Relaxed structures: Hf6C

In Hf6C, every Hf atom was replaced by Sc, Ti or Zr. Each began in the structure of Hf6C, and the atoms and the lattice relaxed within its symmetry.

Hf6C (P-31m), relaxed in PBEsol (our DFT code):
{"group": "P-31m", "cell": {"a": 5.538, "c": 5.154}, "sites": [["C", "1a", 0, 0, 0], ["Hf", "6k", 0, 0.3274, 0.2549]]}

Hf6C (P-31m), relaxed in SOGGA (VASP):
{"group": "P-31m", "cell": {"a": 5.528, "c": 5.142}, "sites": [["C", "1a", 0, 0, 0], ["Hf", "6k", 0, 0.3273, 0.2542]]}

Hf6C (P-31m), relaxed in r2SCAN+SOC (our DFT code):
{"group": "P-31m", "cell": {"a": 5.59, "c": 5.199}, "sites": [["C", "1a", 0, 0, 0], ["Hf", "6k", 0, 0.3265, 0.255]]}

Hf6C (P-31m), relaxed in HSE12s (our DFT code):
{"group": "P-31m", "cell": {"a": 5.631, "c": 5.223}, "sites": [["C", "1a", 0, 0, 0], ["Hf", "6k", 0, 0.325, 0.2545]]}

Hf6C (P-31m), relaxed in HSE06 (our DFT code):
{"group": "P-31m", "cell": {"a": 5.619, "c": 5.221}, "sites": [["C", "1a", 0, 0, 0], ["Hf", "6k", 0, 0.3254, 0.2555]]}

Hf6C (P-31m), relaxed in LDA (SIESTA):
{"group": "P-31m", "cell": {"a": 5.471, "c": 5.084}, "sites": [["C", "1a", 0, 0, 0], ["Hf", "6k", 0, 0.3285, 0.2558]]}

Sc6C (P-31m), relaxed in PBEsol (our DFT code):
{"group": "P-31m", "cell": {"a": 5.678, "c": 5.351}, "sites": [["C", "1a", 0, 0, 0], ["Sc", "6k", 0, 0.3224, 0.2411]]}

Sc6C (P-31m), relaxed in SOGGA (VASP):
{"group": "P-31m", "cell": {"a": 5.677, "c": 5.356}, "sites": [["C", "1a", 0, 0, 0], ["Sc", "6k", 0, 0.3229, 0.2411]]}

Sc6C (P-31m), relaxed in r2SCAN+SOC (our DFT code):
{"group": "P-31m", "cell": {"a": 5.757, "c": 5.449}, "sites": [["C", "1a", 0, 0, 0], ["Sc", "6k", 0, 0.3204, 0.2399]]}

Sc6C (P-31m), relaxed in HSE12s (our DFT code):
{"group": "P-31m", "cell": {"a": 5.776, "c": 5.472}, "sites": [["C", "1a", 0, 0, 0], ["Sc", "6k", 0, 0.3189, 0.2384]]}

Sc6C (P-31m), relaxed in HSE06 (our DFT code):
{"group": "P-31m", "cell": {"a": 5.757, "c": 5.457}, "sites": [["C", "1a", 0, 0, 0], ["Sc", "6k", 0, 0.3206, 0.2381]]}

Sc6C (P-31m), relaxed in LDA (SIESTA):
{"group": "P-31m", "cell": {"a": 5.608, "c": 5.27}, "sites": [["C", "1a", 0, 0, 0], ["Sc", "6k", 0, 0.324, 0.2421]]}

Ti6C (P-31m), relaxed in r2SCAN (our DFT code):
{"group": "P-31m", "cell": {"a": 5.148, "c": 4.825}, "sites": [["C", "1a", 0, 0, 0], ["Ti", "6k", 0, 0.328, 0.2601]]}

Ti6C (P-31m), relaxed in PBEsol (our DFT code):
{"group": "P-31m", "cell": {"a": 5.095, "c": 4.778}, "sites": [["C", "1a", 0, 0, 0], ["Ti", "6k", 0, 0.3291, 0.2595]]}

Ti6C (P-31m), relaxed in SOGGA (VASP):
{"group": "P-31m", "cell": {"a": 5.086, "c": 4.773}, "sites": [["C", "1a", 0, 0, 0], ["Ti", "6k", 0, 0.3294, 0.2591]]}

Ti6C (P-31m), relaxed in r2SCAN+SOC (our DFT code):
{"group": "P-31m", "cell": {"a": 5.147, "c": 4.825}, "sites": [["C", "1a", 0, 0, 0], ["Ti", "6k", 0, 0.328, 0.2603]]}

Ti6C (P-31m), relaxed in HSE12s (our DFT code):
{"group": "P-31m", "cell": {"a": 5.122, "c": 4.799}, "sites": [["C", "1a", 0, 0, 0], ["Ti", "6k", 0, 0.3275, 0.2613]]}

Ti6C (P-31m), relaxed in HSE06 (our DFT code):
{"group": "P-31m", "cell": {"a": 5.126, "c": 4.806}, "sites": [["C", "1a", 0, 0, 0], ["Ti", "6k", 0, 0.3276, 0.262]]}

Ti6C (P-31m), relaxed in LDA (SIESTA):
{"group": "P-31m", "cell": {"a": 5.052, "c": 4.729}, "sites": [["C", "1a", 0, 0, 0], ["Ti", "6k", 0, 0.3303, 0.26]]}

Zr6C (P-31m), relaxed in SOGGA (VASP):
{"group": "P-31m", "cell": {"a": 5.631, "c": 5.187}, "sites": [["C", "1a", 0, 0, 0], ["Zr", "6k", 0, 0.3265, 0.2512]]}

Zr6C (P-31m), relaxed in r2SCAN+SOC (our DFT code):
{"group": "P-31m", "cell": {"a": 5.716, "c": 5.263}, "sites": [["C", "1a", 0, 0, 0], ["Zr", "6k", 0, 0.3251, 0.251]]}

Zr6C (P-31m), relaxed in HSE12s (our DFT code):
{"group": "P-31m", "cell": {"a": 5.72, "c": 5.254}, "sites": [["C", "1a", 0, 0, 0], ["Zr", "6k", 0, 0.3238, 0.2489]]}

Zr6C (P-31m), relaxed in HSE06 (our DFT code):
{"group": "P-31m", "cell": {"a": 5.715, "c": 5.249}, "sites": [["C", "1a", 0, 0, 0], ["Zr", "6k", 0, 0.3241, 0.2495]]}

Ti6C (P-31m), held on the lattice of Hf6C, relaxed in r2SCAN (our DFT code):
{"group": "P-31m", "cell": {"a": 5.596, "c": 5.203}, "sites": [["C", "1a", 0, 0, 0], ["Ti", "6k", 0, 0.3161, 0.2325]]}

Ti6C (P-31m), held on the lattice of Hf6C, relaxed in PBEsol (our DFT code):
{"group": "P-31m", "cell": {"a": 5.538, "c": 5.154}, "sites": [["C", "1a", 0, 0, 0], ["Ti", "6k", 0, 0.3157, 0.2345]]}

Ti6C (P-31m), held on the lattice of Hf6C, relaxed in SOGGA (VASP):
{"group": "P-31m", "cell": {"a": 5.528, "c": 5.142}, "sites": [["C", "1a", 0, 0, 0], ["Ti", "6k", 0, 0.3162, 0.2354]]}

Ti6C (P-31m), held on the lattice of Hf6C, relaxed in r2SCAN+SOC (our DFT code):
{"group": "P-31m", "cell": {"a": 5.59, "c": 5.199}, "sites": [["C", "1a", 0, 0, 0], ["Ti", "6k", 0, 0.3164, 0.2329]]}

Ti6C (P-31m), held on the lattice of Hf6C, relaxed in HSE12s (our DFT code):
{"group": "P-31m", "cell": {"a": 5.631, "c": 5.224}, "sites": [["C", "1a", 0, 0, 0], ["Ti", "6k", 0, 0.3167, 0.2194]]}

Ti6C (P-31m), held on the lattice of Hf6C, relaxed in HSE06 (our DFT code):
{"group": "P-31m", "cell": {"a": 5.619, "c": 5.221}, "sites": [["C", "1a", 0, 0, 0], ["Ti", "6k", 0, 0.317, 0.2206]]}

Ti6C (P-31m), held on the lattice of Hf6C, relaxed in LDA (SIESTA):
{"group": "P-31m", "cell": {"a": 5.471, "c": 5.084}, "sites": [["C", "1a", 0, 0, 0], ["Ti", "6k", 0, 0.3165, 0.2414]]}
